Relaxed crystal structures

KGd(SeO4)2 (P-3m1), relaxed in r2SCAN:
{"group": "P-3m1", "cell": {"a": 5.682, "c": 7.596}, "sites": [["K", "1a", 0, 0, 0], ["Gd", "1b", 0, 0, 0.5], ["Se", "2d", "1/3", "2/3", 0.2304], ["O", "2d", "1/3", "2/3", 0.0185], ["O", "6i", 0.1771, 0.8229, 0.3093]]}

KGd5S6 (P-3m1), relaxed in r2SCAN:
{"group": "P-3m1", "cell": {"a": 3.983, "c": 20.305}, "sites": [["K", "1a", 0, 0, 0], ["S", "2d", "1/3", "2/3", 0.1071], ["Gd", "2d", "2/3", "1/3", 0.1818], ["S", "2c", 0, 0, 0.2623], ["Gd", "2d", "1/3", "2/3", 0.3422], ["S", "2d", "2/3", "1/3", 0.4211], ["Gd", "1b", 0, 0, 0.5]]}

KGdSc4S6 (P-3m1), relaxed in r2SCAN:
{"group": "P-3m1", "cell": {"a": 3.766, "c": 19.589}, "sites": [["K", "1a", 0, 0, 0], ["S", "2d", "1/3", "2/3", 0.114], ["Sc", "2d", "2/3", "1/3", 0.1851], ["S", "2c", 0, 0, 0.2622], ["Sc", "2d", "1/3", "2/3", 0.3387], ["S", "2d", "2/3", "1/3", 0.4123], ["Gd", "1b", 0, 0, 0.5]]}

KGd5S6 (C2/m), relaxed in r2SCAN:
{"group": "C2/m", "cell": {"a": 6.943, "b": 12.019, "c": 6.951, "beta": 109.51}, "sites": [["K", "2b", 0, 0.5, 0], ["Gd", "4g", 0, 0.1662, 0], ["Gd", "2c", 0, 0, 0.5], ["Gd", "4h", 0, 0.3391, 0.5], ["S", "4i", 0.2397, 0, 0.2527], ["S", "8j", 0.2593, 0.3272, 0.2595]]}

KGdZr4S6 (P-3m1), relaxed in r2SCAN:
{"group": "P-3m1", "cell": {"a": 3.786, "c": 19.473}, "sites": [["K", "1a", 0, 0, 0], ["S", "2d", "1/3", "2/3", 0.114], ["Zr", "2d", "2/3", "1/3", 0.1915], ["S", "2c", 0, 0, 0.2622], ["Zr", "2d", "1/3", "2/3", 0.3295], ["S", "2d", "2/3", "1/3", 0.4126], ["Gd", "1b", 0, 0, 0.5]]}
